Relaxed structures from a DFT study of a free-standing (-111) film of 6 cation layers cut from monoclinic (P21/c) HfO2; bare, doped with 2 Lu for Hf and 1 O vacancy per 44 Å² cell

They can include metastable forms, forms that only their symmetry keeps from distorting, and reference structures, such as a clean host or a free molecule. Many lattices were held, and may come from another functional. Learned potentials proposed many of the starting structures, and made any amorphous part.

A film (22 Hf, 2 Lu and 47 O atoms), relaxed in r2SCAN+rVV10:
71
Lattice="6.6928 0 0 3.2212 6.5086 0 0 0 31.8" pbc="T T F"
O 8.46 4.359 7.002
O 5.504 3.511 7.442
O 0.279 0.167 7.555
O 3.361 2.342 7.914
Hf 3.523 4.453 7.892
Hf 5.348 1.567 8.16
O 7.204 6.489 8.175
Hf 2.058 0.857 8.45
Hf 7.108 4.435 8.433
O 7.297 2.298 8.941
O 5.115 5.385 9.152
O 2.339 4.541 9.495
O 5.101 1.864 10.119
O 2.34 1.137 10.499
O 6.849 4.222 10.73
Hf 7.054 2.058 11.041
O 0.175 0.015 11.17
Hf 5.338 5.595 11.275
Hf 8.791 4.965 11.474
O 4.041 4.06 11.616
Hf 3.83 2.042 11.745
O 7.293 6.378 12.036
O 1.872 2.938 12.251
O 5.756 2.16 12.611
O 5.127 6.046 13.287
O 9.028 5.235 13.657
O 3.599 1.819 13.875
Hf 7.052 6.141 14.179
O 6.856 4.113 14.294
Hf 2.102 3.233 14.437
Hf 5.568 2.555 14.609
O 7.504 1.674 14.74
Hf 3.839 6.156 14.866
O 4.077 3.971 15.171
O 5.335 0.554 15.39
O 5.771 6.254 15.772
O 1.9 3.651 16.417
O 5.811 2.84 16.794
O 3.601 5.933 17.012
Hf 3.849 3.752 17.301
O 3.644 1.723 17.451
Hf 5.578 0.833 17.58
Hf 2.348 0.166 17.767
O 7.508 5.786 17.895
Hf 7.298 3.759 18.005
O 0.851 1.576 18.324
O 5.333 4.67 18.54
O 2.55 3.86 18.864
O 5.388 1.215 19.581
O 2.582 0.451 19.971
O 7.071 3.534 20.146
Hf 7.289 1.353 20.485
O 3.658 5.832 20.641
Hf 2.357 4.259 20.831
Hf 5.577 4.952 20.76
O 4.278 3.381 20.974
Hf 4.108 1.37 21.174
O 7.568 5.687 21.398
O 2.093 2.274 21.704
O 6.045 1.524 22.095
O 5.467 5.205 22.819
O 2.532 4.503 22.941
O 3.785 1.056 23.24
Hf 7.453 5.432 23.486
Hf 2.326 2.466 23.817
Lu 5.741 1.875 24.178
O 7.213 3.554 24.266
Lu 3.916 5.372 24.279
O 1.182 0.985 24.503
O 3.963 3.226 24.797
O 8.699 6.299 24.798

A film (22 Hf, 2 Lu and 47 O atoms), relaxed in r2SCAN+rVV10:
71
Lattice="6.6928 0 0 3.2212 6.5086 0 0 0 31.8" pbc="T T F"
O 8.477 4.322 6.996
O 5.52 3.474 7.436
O 0.294 0.131 7.553
O 3.377 2.306 7.91
Hf 3.539 4.416 7.887
Hf 5.363 1.53 8.156
O 7.219 6.452 8.166
Hf 2.073 0.821 8.445
Hf 7.125 4.398 8.427
O 7.313 2.263 8.937
O 5.132 5.348 9.147
O 2.355 4.505 9.491
O 5.117 1.828 10.116
O 2.357 1.102 10.495
O 6.865 4.187 10.726
Hf 7.071 2.023 11.038
O 3.412 6.489 11.165
Hf 5.354 5.561 11.271
Hf 8.808 4.93 11.469
O 4.058 4.025 11.612
Hf 3.847 2.007 11.742
O 7.31 6.343 12.032
O 1.889 2.904 12.248
O 5.774 2.124 12.61
O 5.143 6.015 13.282
O 9.046 5.203 13.653
O 3.617 1.787 13.873
Hf 7.071 6.108 14.174
O 6.875 4.08 14.289
Hf 2.119 3.202 14.436
Hf 5.586 2.524 14.608
O 0.829 1.643 14.742
Hf 3.855 6.125 14.861
O 4.094 3.94 15.17
O 5.352 0.523 15.388
O 5.79 6.219 15.765
O 1.917 3.624 16.417
O 5.831 2.812 16.795
O 3.618 5.909 17.009
Hf 3.865 3.725 17.302
O 3.662 1.695 17.443
Hf 5.595 0.808 17.584
Hf 2.367 0.136 17.754
O 7.527 5.761 17.892
Hf 7.318 3.735 18.006
O 0.873 1.55 18.323
O 5.35 4.644 18.533
O 2.571 3.833 18.87
O 5.408 1.205 19.587
O 2.606 0.418 19.942
O 7.086 3.51 20.144
Hf 7.33 1.331 20.466
O 3.667 5.817 20.632
Hf 5.592 4.935 20.747
Hf 2.378 4.226 20.846
O 4.312 3.364 20.996
Hf 4.102 1.347 21.162
O 7.587 5.658 21.387
O 2.136 2.235 21.642
O 6.085 1.544 22.121
O 5.46 5.306 22.784
O 2.539 4.494 22.969
O 3.885 1.021 23.224
Hf 7.448 5.395 23.477
Lu 2.359 2.422 23.847
Hf 5.78 1.815 24.107
O 7.073 3.519 24.192
Lu 3.954 5.329 24.268
O 1.001 0.962 24.52
O 4.259 3.173 24.739
O 8.667 6.313 24.804

A film (22 Hf, 2 Lu and 47 O atoms), relaxed in r2SCAN+rVV10:
71
Lattice="6.6928 0 0 3.2212 6.5086 0 0 0 31.8" pbc="T T F"
O 8.471 4.316 6.989
O 5.513 3.467 7.429
O 0.287 0.123 7.546
O 3.37 2.297 7.9
Hf 3.532 4.408 7.881
Hf 5.357 1.523 8.148
O 7.213 6.445 8.162
Hf 2.066 0.813 8.438
Hf 7.118 4.391 8.42
O 7.306 2.255 8.928
O 5.125 5.341 9.141
O 2.349 4.493 9.484
O 5.11 1.824 10.108
O 2.349 1.095 10.487
O 6.858 4.18 10.718
Hf 7.064 2.016 11.029
O 3.404 6.481 11.154
Hf 5.347 5.554 11.265
Hf 8.8 4.925 11.462
O 4.052 4.019 11.611
Hf 3.84 2 11.733
O 7.302 6.337 12.024
O 1.881 2.897 12.239
O 5.767 2.113 12.601
O 5.135 6.017 13.275
O 9.037 5.2 13.644
O 3.609 1.781 13.864
Hf 7.062 6.104 14.169
O 6.865 4.075 14.271
Hf 2.112 3.198 14.421
Hf 5.578 2.519 14.597
O 0.822 1.641 14.737
Hf 3.846 6.123 14.854
O 4.086 3.937 15.153
O 5.345 0.519 15.38
O 5.782 6.209 15.762
O 1.91 3.632 16.399
O 5.82 2.814 16.781
O 3.609 5.905 17.002
Hf 3.86 3.725 17.282
O 3.652 1.693 17.417
Hf 5.585 0.806 17.579
Hf 2.357 0.145 17.752
O 7.519 5.76 17.897
Hf 7.309 3.73 17.984
O 0.859 1.551 18.306
O 5.341 4.643 18.526
O 2.564 3.816 18.847
O 5.386 1.219 19.577
O 2.601 0.431 19.947
O 7.077 3.516 20.122
Hf 7.31 1.337 20.473
O 3.656 5.81 20.573
Hf 5.578 4.939 20.707
Hf 2.361 4.227 20.806
O 4.301 3.374 20.995
Hf 4.117 1.358 21.188
O 7.541 5.647 21.398
O 2.125 2.261 21.655
O 6.08 1.492 22.091
O 5.398 5.3 22.796
O 2.565 4.569 22.903
O 3.867 1.045 23.279
Hf 7.432 5.426 23.479
Lu 2.342 2.454 23.864
Lu 5.789 1.859 24.172
O 7.147 3.569 24.204
Hf 3.894 5.369 24.183
O 1.136 0.842 24.536
O 4.118 3.46 24.811
O 8.75 6.198 24.8

A bulk crystal (Lu2O3), relaxed in r2SCAN+rVV10 with the lattice free:
{"group": "Ia-3", "cell": {"a": 10.244}, "sites": [["Lu", "8b", 0.25, 0.25, 0.25], ["Lu", "24d", 0, 0.25, 0.4667], ["O", "48e", 0.1084, 0.1527, 0.62]]}

A film (22 Hf, 2 Lu and 47 O atoms), relaxed in r2SCAN+rVV10:
71
Lattice="6.6928 0 0 3.2212 6.5086 0 0 0 31.8" pbc="T T F"
O 8.493 4.325 6.988
O 5.531 3.489 7.432
O 0.307 0.159 7.547
Hf 3.55 4.445 7.885
O 3.391 2.346 7.969
O 7.215 6.477 8.104
Hf 5.374 1.551 8.155
Hf 2.085 0.842 8.447
Hf 7.136 4.427 8.414
O 7.326 2.286 8.945
O 5.145 5.371 9.143
O 2.348 4.595 9.473
O 5.14 1.785 10.122
O 2.37 1.099 10.501
O 6.88 4.2 10.72
Hf 7.079 2.033 11.043
O 3.435 6.507 11.24
Hf 5.369 5.564 11.276
O 4.052 4.021 11.53
Hf 8.822 4.935 11.466
Hf 3.866 2.014 11.742
O 7.328 6.343 12.056
O 1.902 2.909 12.247
O 5.773 2.217 12.602
O 5.178 5.872 13.304
O 9.056 5.154 13.666
O 3.639 1.758 13.863
Hf 7.086 6.075 14.189
Hf 2.137 3.153 14.434
O 6.911 4.065 14.473
O 0.815 1.585 14.594
Hf 5.604 2.476 14.635
Hf 3.87 6.088 14.87
O 4.108 3.892 15.21
O 5.366 0.479 15.42
O 5.783 6.371 15.744
O 1.99 3.269 16.454
O 5.827 2.668 16.831
O 3.648 5.818 16.994
Hf 3.866 3.606 17.343
Hf 5.631 0.651 17.673
O 7.486 5.627 17.695
Hf 2.375 0.069 17.759
O 3.766 1.61 17.851
Hf 7.375 3.612 18
O 0.838 1.454 18.391
O 5.369 4.57 18.516
O 2.563 3.944 18.84
O 5.65 0.348 19.79
O 2.459 0.221 19.909
O 7.074 3.346 20.095
Hf 0.686 1.22 20.593
Hf 5.593 4.741 20.609
O 4.265 3.339 20.9
Lu 2.301 4.314 20.927
Lu 4.081 1.201 21.165
O 2.116 2.212 21.729
O 7.135 5.408 21.776
O 4.199 5.868 21.814
O 6.037 1.629 22.108
O 2.438 4.45 23.092
O 3.855 1.013 23.346
Hf 2.39 2.483 23.731
Hf 7.378 5.441 23.845
Hf 3.981 5.553 23.941
Hf 5.771 1.888 24.05
O 1.047 1.043 24.206
O 7.18 3.395 24.214
O 4.194 3.269 24.479
O 5.715 5.493 24.812
O 8.912 6.379 24.81

A film (22 Hf, 2 Lu and 47 O atoms), relaxed in r2SCAN+rVV10:
71
Lattice="6.6928 0 0 3.2212 6.5086 0 0 0 31.9" pbc="T T F"
O 8.507 4.372 7.023
O 5.546 3.534 7.467
O 0.32 0.203 7.584
Hf 3.564 4.488 7.921
O 3.405 2.389 8
O 4.009 0.013 8.144
Hf 5.389 1.595 8.191
Hf 2.099 0.886 8.483
Hf 7.15 4.47 8.451
O 7.34 2.331 8.98
O 5.16 5.415 9.178
O 2.363 4.633 9.51
O 5.153 1.836 10.158
O 2.384 1.145 10.536
O 6.894 4.244 10.758
Hf 7.094 2.077 11.078
O 0.226 0.042 11.267
Hf 5.383 5.609 11.312
Hf 8.836 4.98 11.503
O 4.068 4.067 11.576
Hf 3.879 2.057 11.78
O 7.343 6.389 12.089
O 1.916 2.955 12.284
O 5.79 2.252 12.641
O 5.19 5.936 13.338
O 9.071 5.207 13.702
O 3.653 1.805 13.901
Hf 7.1 6.125 14.225
Hf 2.153 3.204 14.47
O 6.925 4.113 14.488
O 0.836 1.638 14.651
Hf 5.622 2.527 14.668
Hf 3.883 6.138 14.907
O 4.127 3.941 15.234
O 5.383 0.534 15.455
O 5.796 6.394 15.783
O 2.007 3.358 16.489
O 5.849 2.743 16.875
O 3.658 5.853 17.028
Hf 3.894 3.666 17.365
Hf 5.634 0.71 17.698
O 7.509 5.661 17.72
Hf 2.396 0.112 17.793
O 3.758 1.659 17.791
Hf 7.414 3.654 18.048
O 0.86 1.474 18.387
O 5.381 4.617 18.585
O 2.613 4.001 18.895
O 5.498 0.515 19.812
O 2.615 0.249 19.976
O 7.152 3.424 20.163
Lu 0.703 1.235 20.622
Hf 5.659 4.751 20.644
O 4.366 3.207 20.861
Lu 2.375 4.255 20.987
Hf 4.115 1.197 21.237
O 2.241 2.198 21.795
O 7.232 5.472 21.794
O 4.266 5.706 21.906
O 5.961 1.519 22.211
O 2.433 4.406 23.177
O 3.822 0.967 23.369
Hf 2.374 2.443 23.802
Hf 7.379 5.405 23.879
Hf 3.985 5.511 24.003
Hf 5.748 1.839 24.136
O 7.144 3.351 24.202
O 1.034 1.001 24.289
O 4.168 3.195 24.577
O 5.72 5.439 24.866
O 8.884 6.338 24.877

A film (22 Hf, 2 Lu and 47 O atoms), relaxed in r2SCAN+rVV10:
71
Lattice="6.6928 0 0 3.2212 6.5086 0 0 0 32.2" pbc="T T F"
O 8.549 4.315 6.99
O 5.593 3.466 7.427
O 0.367 0.122 7.543
O 3.45 2.296 7.896
Hf 3.611 4.407 7.88
Hf 5.436 1.521 8.148
O 7.293 6.444 8.165
Hf 2.146 0.813 8.436
Hf 7.197 4.389 8.421
O 7.385 2.253 8.928
O 5.204 5.34 9.14
O 2.428 4.491 9.484
O 5.189 1.821 10.107
O 2.427 1.093 10.487
O 6.937 4.175 10.719
Hf 7.142 2.012 11.03
O 3.483 6.477 11.155
Hf 5.426 5.55 11.262
Hf 8.88 4.919 11.463
O 4.131 4.014 11.607
Hf 3.919 1.995 11.735
O 7.38 6.331 12.021
O 1.96 2.891 12.245
O 5.846 2.108 12.602
O 5.214 6.005 13.272
O 9.114 5.19 13.645
O 3.686 1.769 13.864
Hf 7.139 6.093 14.165
O 6.947 4.063 14.277
Hf 2.19 3.186 14.428
Hf 5.653 2.512 14.601
O 0.903 1.629 14.747
Hf 3.926 6.106 14.852
O 4.158 3.924 15.151
O 5.42 0.506 15.38
O 5.861 6.183 15.757
O 1.991 3.635 16.42
O 5.894 2.8 16.772
O 3.675 5.888 16.993
Hf 3.931 3.703 17.299
O 3.715 1.669 17.378
Hf 5.658 0.794 17.555
Hf 2.415 0.13 17.742
O 7.61 5.747 17.948
Hf 7.393 3.704 17.985
O 0.906 1.537 18.278
O 5.418 4.617 18.464
O 2.729 3.794 18.956
O 5.377 1.281 19.565
O 2.634 0.421 19.909
O 7.191 3.558 20.09
Lu 7.366 1.389 20.493
Lu 5.648 4.934 20.664
O 3.654 5.752 20.737
Hf 2.25 4.398 20.871
Hf 4.129 1.156 21.117
O 7.546 5.717 21.526
O 2.56 2.464 21.572
O 5.783 2.103 21.98
O 5.465 4.972 22.782
O 2.475 4.487 23.046
O 3.841 0.992 23.285
O 1.024 0.954 23.518
Hf 2.426 2.519 23.684
Hf 7.23 5.417 23.879
Hf 5.778 1.874 23.963
Hf 4.132 5.459 24.181
O 7.277 3.324 24.379
O 4.159 3.203 24.599
O 8.931 6.45 24.743
O 5.797 5.717 25.21

A film (22 Hf, 2 Lu and 47 O atoms), relaxed in r2SCAN+rVV10:
71
Lattice="6.6928 0 0 3.2212 6.5086 0 0 0 32.3" pbc="T T F"
O 8.524 4.344 6.981
O 5.563 3.504 7.426
O 0.345 0.153 7.547
O 3.425 2.333 7.909
Hf 3.588 4.447 7.866
Hf 5.407 1.558 8.158
O 7.266 6.476 8.16
Hf 2.121 0.849 8.446
Hf 7.169 4.422 8.413
O 7.356 2.287 8.927
O 5.18 5.376 9.154
O 2.4 4.534 9.464
O 5.166 1.848 10.117
O 2.393 1.134 10.495
O 6.904 4.196 10.714
Hf 7.111 2.044 11.04
O 3.465 6.505 11.187
Hf 5.4 5.589 11.271
Hf 8.85 4.932 11.43
O 4.11 4.043 11.579
Hf 3.894 2.036 11.753
O 7.355 6.365 11.957
O 1.926 2.922 12.248
O 5.834 2.135 12.635
O 5.176 5.998 13.352
O 9.099 5.165 13.586
O 3.668 1.854 13.875
Lu 7.195 6.142 14.086
O 6.928 4.07 14.404
Hf 2.149 3.197 14.471
Hf 5.639 2.557 14.648
O 0.955 1.6 14.796
Hf 3.773 6.1 14.756
O 4.126 3.977 15.2
O 5.449 0.56 15.353
O 1.993 3.632 16.474
O 5.842 2.882 16.835
O 4.067 5.993 16.828
Hf 3.9 3.77 17.357
O 7.313 5.744 17.442
Lu 5.628 0.792 17.567
O 3.621 1.759 17.553
Hf 2.396 0.217 18.021
Hf 7.328 3.781 18.038
O 0.892 1.613 18.461
O 5.358 4.662 18.686
O 2.541 4.192 18.896
O 5.387 1.056 19.712
O 2.598 0.396 20.053
O 7.125 3.516 20.21
Hf 7.269 1.333 20.548
Hf 5.589 4.867 20.846
O 3.689 5.835 20.841
O 4.249 3.322 20.988
Hf 2.35 4.286 20.99
Hf 4.118 1.291 21.268
O 7.523 5.631 21.594
O 2.123 2.226 21.776
O 6.022 1.633 22.179
O 5.388 5.121 22.851
O 2.555 4.444 23.141
O 3.86 1.017 23.365
Hf 2.399 2.47 23.837
Hf 7.269 5.381 23.902
O 1.09 0.937 24.229
Hf 5.807 1.762 24.159
O 7.212 3.333 24.289
Hf 4.159 5.361 24.412
O 4.173 3.148 24.757
O 8.877 6.329 24.878
O 5.899 5.519 25.319

A film (22 Hf, 2 Lu and 47 O atoms), relaxed in r2SCAN+rVV10:
71
Lattice="6.6928 0 0 3.2212 6.5086 0 0 0 32.2" pbc="T T F"
O 8.538 4.295 7.002
O 5.544 3.513 7.416
O 0.341 0.198 7.528
O 3.971 0.02 7.923
Hf 3.574 4.492 7.918
Hf 5.406 1.574 8.132
O 3.434 2.432 8.193
Hf 2.113 0.871 8.441
Hf 7.152 4.476 8.397
O 7.35 2.328 8.944
O 5.187 5.407 9.144
O 9.006 4.857 9.455
O 5.221 1.631 10.11
O 2.35 1.062 10.5
O 6.909 4.19 10.711
Hf 7.103 2.019 11.065
O 4.022 4.015 11.336
Hf 5.402 5.542 11.309
Hf 8.813 4.93 11.472
O 3.506 6.504 11.594
Hf 3.917 2.022 11.665
O 7.339 6.392 12.011
O 1.956 2.903 12.231
O 5.771 2.342 12.541
O 5.399 5.371 13.367
O 8.676 4.967 13.742
O 3.638 1.702 13.793
Hf 7.084 6.225 14.193
Hf 2.254 3.067 14.47
O 0.88 1.678 14.62
Lu 5.576 2.476 14.668
Lu 3.858 6.027 14.848
O 4.023 3.844 15.243
O 5.347 0.501 15.417
O 5.861 6.114 15.776
O 8.482 3.646 16.372
O 5.799 2.807 16.868
O 3.617 5.883 17.051
O 3.607 1.677 17.388
Hf 3.822 3.718 17.358
Hf 5.58 0.784 17.579
Hf 2.343 0.118 17.766
Hf 7.287 3.726 18.038
O 7.504 5.758 17.964
O 0.848 1.536 18.326
O 5.324 4.626 18.56
O 2.527 3.784 18.912
O 5.368 1.226 19.579
O 2.564 0.422 19.942
O 7.057 3.491 20.181
Hf 7.296 1.319 20.451
O 3.608 5.807 20.568
Hf 5.557 4.906 20.731
Hf 2.316 4.274 20.929
O 4.26 3.35 21.043
Hf 4.076 1.304 21.154
O 7.499 5.652 21.471
O 2.096 2.219 21.7
O 6.026 1.487 22.08
O 5.309 5.348 22.704
O 2.538 4.488 23.045
O 3.83 1.067 23.26
Hf 2.375 2.506 23.748
Hf 7.237 5.441 23.767
Hf 5.777 1.798 24.037
O 7.138 3.386 24.009
O 1.07 1.027 24.299
Hf 4.13 5.422 24.311
O 4.153 3.199 24.642
O 8.843 6.361 24.76
O 5.886 5.512 25.198

A film (22 Hf, 2 Lu and 47 O atoms), relaxed in r2SCAN+rVV10:
71
Lattice="6.6928 0 0 3.2212 6.5086 0 0 0 32.3" pbc="T T F"
O 8.498 4.319 7.014
O 5.539 3.478 7.456
O 0.321 0.124 7.577
O 3.402 2.302 7.928
Hf 3.564 4.418 7.896
Hf 5.384 1.531 8.186
O 7.246 6.449 8.204
Hf 7.144 4.394 8.447
Hf 2.097 0.821 8.476
O 7.333 2.26 8.954
O 5.154 5.349 9.185
O 2.379 4.495 9.497
O 5.144 1.833 10.143
O 2.37 1.112 10.523
O 6.881 4.174 10.745
Hf 7.092 2.022 11.066
O 3.442 6.483 11.208
Hf 5.375 5.57 11.305
Hf 8.828 4.909 11.457
O 4.089 4.024 11.615
Hf 3.871 2.02 11.774
O 7.335 6.347 11.977
O 1.905 2.903 12.271
O 5.816 2.105 12.66
O 5.156 5.98 13.385
O 9.075 5.155 13.615
O 3.653 1.84 13.896
Lu 7.172 6.135 14.094
O 6.917 4.058 14.424
Hf 2.134 3.175 14.504
Hf 5.623 2.547 14.664
O 0.937 1.573 14.82
Hf 3.735 6.075 14.798
O 4.149 3.979 15.207
O 5.408 0.549 15.415
O 2.001 3.607 16.482
O 5.907 2.844 16.821
O 3.869 5.965 16.881
O 3.76 1.733 17.387
Hf 3.924 3.756 17.375
Hf 5.648 0.834 17.585
O 7.573 5.75 17.69
Lu 2.419 0.216 17.98
Hf 7.373 3.757 18.074
O 0.816 1.597 18.437
O 5.41 4.599 18.644
O 2.608 3.904 18.952
O 5.365 1.124 19.632
O 2.587 0.431 20.085
O 7.133 3.512 20.239
Hf 7.303 1.329 20.532
O 3.663 5.814 20.681
Hf 5.601 4.891 20.81
Hf 2.364 4.275 21.003
O 4.3 3.336 21.091
Hf 4.111 1.3 21.249
O 7.543 5.646 21.561
O 2.128 2.233 21.784
O 6.053 1.526 22.156
O 5.363 5.295 22.797
O 2.581 4.484 23.129
O 3.868 1.057 23.346
Hf 2.413 2.503 23.831
Hf 7.279 5.429 23.855
Hf 5.815 1.793 24.127
O 7.189 3.377 24.138
O 1.108 1.01 24.345
Hf 4.174 5.412 24.393
O 4.196 3.188 24.729
O 8.883 6.36 24.845
O 5.925 5.518 25.286
